Relaxed structures from a DFT study of Ge on Zn's site in Zn2SnO4 (P4122)

They can include metastable forms and reference structures, such as a clean host or a free molecule. Learned potentials proposed many of the starting structures, and made any amorphous part.

A periodic cell (GeO64Sn16Zn31, charge +1, net moment 1 μB), relaxed in DD-RSH-CAM:
112
Lattice="6.133 6.133 -8.6148 6.133 -6.133 -8.6148 -6.133 6.133 -8.6148" pbc="T T T"
O 6.019 4.574 -23.636
Zn 4.705 6.121 -23.644
O 4.53 3.201 -21.633
O 4.555 6.054 -21.585
Zn 6.129 4.729 -21.521
O 7.719 3.203 -21.426
Zn 4.585 7.678 -20.432
O 2.924 4.527 -19.474
Sn 7.577 3.073 -19.379
O 6.223 4.557 -19.427
O 2.885 1.581 -19.261
O 6.22 1.578 -19.304
O 9.067 1.591 -19.266
O 2.924 7.726 -19.276
Zn 4.593 4.607 -18.302
O 7.751 0.068 -17.276
O 1.426 2.836 -17.303
O 7.773 2.942 -17.328
O 1.574 6.218 -17.284
O 1.59 9.082 -17.336
O 4.513 0.069 -17.186
O 1.406 0.213 -17.23
O 10.858 0.214 -17.232
Sn 3.075 1.448 -17.228
Zn 6.132 1.361 -17.231
Sn 9.188 1.448 -17.235
O 4.549 6.229 -17.178
Sn 3.063 7.587 -17.226
O 4.491 2.942 -17.134
Zn 1.536 4.636 -16.111
Zn 1.518 10.68 -16.114
O -0.049 1.578 -15.32
O 3.197 1.59 -15.196
O 6.044 1.578 -15.158
O 9.379 1.581 -15.201
O 3.197 7.725 -15.178
Zn 4.736 -0.006 -15.071
Sn -1.458 3.081 -15.062
Sn 4.687 3.073 -15.083
Zn -1.396 6.148 -15.072
Zn 4.737 6.139 -15.08
O -0.088 7.718 -15.129
Sn -1.454 9.196 -15.073
O 3.186 -1.588 -14.977
O 9.343 -1.575 -14.98
O -0.099 4.546 -15.018
O 3.194 4.536 -14.977
O 6.04 4.558 -15.036
Zn 1.603 1.544 -13.985
Zn 7.669 1.544 -14.001
Zn 1.548 7.683 -13.996
O 4.541 -2.937 -13.019
O 4.548 -0.09 -12.979
O -1.583 3.184 -13.034
O 4.545 3.203 -13.037
O -1.585 6.039 -12.972
O 4.563 6.046 -12.965
Sn 3.06 -1.451 -12.923
Sn 9.2 -1.451 -12.921
Zn 6.128 -1.387 -12.939
O 1.568 -0.087 -12.883
O 7.716 -0.094 -12.876
Zn 0.003 4.746 -12.908
Sn 3.07 4.682 -12.924
Zn 6.135 4.729 -12.942
O 1.583 6.043 -12.869
O 7.714 -2.949 -12.813
O 1.59 3.196 -12.829
O 7.734 3.201 -12.829
Zn 4.583 1.55 -11.851
Zn 4.528 7.677 -11.863
Zn -1.538 7.677 -11.846
O 2.937 -1.597 -10.87
O 2.945 4.545 -10.87
O -3.213 4.559 -10.868
Sn 7.588 -3.052 -10.785
O 6.23 -1.587 -10.829
Zn 1.394 0.007 -10.767
Zn 7.527 0.015 -10.775
Sn 1.454 3.064 -10.77
Sn 7.585 3.063 -10.775
O 0.095 4.553 -10.82
O 6.245 4.574 -10.826
Zn 1.394 6.127 -10.777
O 0.093 1.581 -10.717
O 2.934 1.593 -10.67
O 6.219 1.585 -10.718
O 6.179 -4.555 -10.528
Zn 4.595 -1.498 -9.736
Zn 4.613 4.547 -9.733
Zn -1.541 4.555 -9.699
O 1.582 0.096 -8.67
O 1.595 2.928 -8.723
Ge 6.132 -4.665 -8.617
O 4.557 0.085 -8.563
Zn -0.001 1.399 -8.616
Zn 6.132 1.404 -8.616
Sn 3.068 1.454 -8.621
O 4.705 -3.297 -8.544
O -1.597 2.928 -8.511
O 4.541 2.949 -8.512
Zn 1.538 -1.525 -7.545
Zn 1.538 4.555 -7.534
O 3.207 1.593 -6.571
O -0.095 1.581 -6.516
Sn -1.457 3.064 -6.463
O 3.207 -1.605 -6.374
O -0.097 4.553 -6.413
Zn 1.546 1.545 -5.416
Sn 3.064 -1.451 -4.311
O 1.576 -0.079 -4.262
Zn 1.426 -0.012 -2.203
